Relaxed structures from a DFT study of these cases:
- solid Ni(C4H11NO)(acac)2 (C4H11NO has SMILES CN(C)CCO); molecular crystal, 2 formula units per primitive cell
- gaseous Ni(C4H11NO)(acac)2 (C4H11NO has SMILES CN(C)CCO); 2 formula units per primitive cell

They can include metastable forms, forms that only their symmetry keeps from distorting, and reference structures, such as a clean host or a free molecule. Many lattices were held, and may come from another functional.

The crystal (NiC14H25NO5, net moment 4 μB), relaxed in rev-vdW-DF2 with the lattice free:
{"group": "P-1", "cell": {"a": 7.596, "b": 10.265, "c": 11.684, "alpha": 108.4, "beta": 103.29, "gamma": 97.14}, "sites": [["C", "2i", 0.028, 0.3003, 0.2721], ["C", "2i", 0.0875, 0.6511, 0.6523], ["C", "2i", 0.1061, 0.7565, 0.2101], ["C", "2i", 0.1275, 0.8931, 0.0792], ["C", "2i", 0.1422, 0.4057, 0.2373], ["C", "2i", 0.213, 0.7344, 0.6183], ["C", "2i", 0.297, 0.0273, 0.4322], ["C", "2i", 0.3071, 0.9886, 0.2981], ["C", "2i", 0.3154, 0.2519, 0.7604], ["C", "2i", 0.3411, 0.6633, 0.549], ["C", "2i", 0.3635, 0.3672, 0.7114], ["C", "2i", 0.379, 0.1729, 0.9462], ["C", "2i", 0.4074, 0.2692, 0.8845], ["C", "2i", 0.4945, 0.2078, 0.08], ["H", "2i", 0.0083, 0.1651, 0.9865], ["H", "2i", 0.0258, 0.3078, 0.8582], ["H", "2i", 0.0835, 0.5385, 0.6199], ["H", "2i", 0.1027, 0.7579, 0.304], ["H", "2i", 0.1084, 0.3732, 0.134], ["H", "2i", 0.1191, 0.5124, 0.276], ["H", "2i", 0.1329, 0.1144, 0.5295], ["H", "2i", 0.151, 0.9992, 0.0763], ["H", "2i", 0.2211, 0.7081, 0.1847], ["H", "2i", 0.2361, 0.84, 0.049], ["H", "2i", 0.2572, 0.4316, 0.7153], ["H", "2i", 0.2796, 0.9358, 0.4622], ["H", "2i", 0.2904, 0.4073, 0.2725], ["H", "2i", 0.3036, 0.5481, 0.5182], ["H", "2i", 0.3318, 0.0848, 0.2765], ["H", "2i", 0.3397, 0.6939, 0.4665], ["H", "2i", 0.3616, 0.3232, 0.612], ["H", "2i", 0.4014, 0.2087, 0.14], ["H", "2i", 0.4078, 0.6901, 0.8826], ["H", "2i", 0.424, 0.9359, 0.286], ["H", "2i", 0.4268, 0.1007, 0.4962], ["H", "2i", 0.427, 0.8746, 0.9142], ["H", "2i", 0.4845, 0.6999, 0.6114], ["H", "2i", 0.4865, 0.6348, 0.0617], ["H", "2i", 0.4984, 0.437, 0.7681], ["N", "2i", 0.1295, 0.8999, 0.2074], ["Ni", "2i", 0.074, 0.9849, 0.7293], ["O", "2i", 0.0456, 0.1734, 0.2279], ["O", "2i", 0.1433, 0.095, 0.4416], ["O", "2i", 0.1857, 0.1458, 0.6838], ["O", "2i", 0.2335, 0.8669, 0.6429], ["O", "2i", 0.2612, 0.0562, 0.8978]]}

A free molecule (14 C, 25 H, 1 N, 1 Ni and 5 O atoms, net moment 2 μB), relaxed in rev-vdW-DF2:
46
pbc="F F F"
H -0.34 2.405 -3.656
H -2.462 -3.179 0.164
H -1.026 1.723 1.756
H -2.643 2.266 -3.702
H -3.389 2.408 -2.078
H -3.284 0.821 -2.854
H 1.916 2.824 -3.881
H 2.927 1.535 -3.154
H 2.765 3.094 -2.326
H -3.755 -2.505 1.946
H -3.907 -0.722 1.985
H -2.897 -1.539 3.19
H -1.341 -4.24 -1.534
H 0.412 -3.878 -1.653
H -0.727 -3.049 -2.725
H 1.007 2.716 3.161
H 0.225 1.124 3.383
H 0.503 -0.946 2.999
H 2.234 -1.443 3.078
H 1.125 -2.141 1.845
H 2.629 -1.511 0.109
H 3.759 -0.801 1.32
H 3.145 0.184 -0.067
H 2.735 0.974 2.955
H 2.46 1.784 1.379
O -1.51 0.962 -0.896
O 1.357 1.276 -1.025
O -1.295 -0.357 1.475
O 0.173 -1.401 -0.828
C -0.244 1.932 -2.679
C -1.771 -2.338 0.227
C -1.433 1.529 -2.039
C 1.053 1.812 -2.148
C -2.019 -1.389 1.235
C -0.718 -2.312 -0.714
O -0.129 2.055 1.541
C -2.758 1.779 -2.725
C 2.224 2.355 -2.938
C -3.218 -1.568 2.137
C -0.6 -3.448 -1.706
C 0.744 1.77 2.658
C 1.379 -1.23 2.405
C 2.893 -0.597 0.658
C 2.007 1.115 2.127
N 1.724 -0.167 1.448
Ni 0.068 0.319 0.148
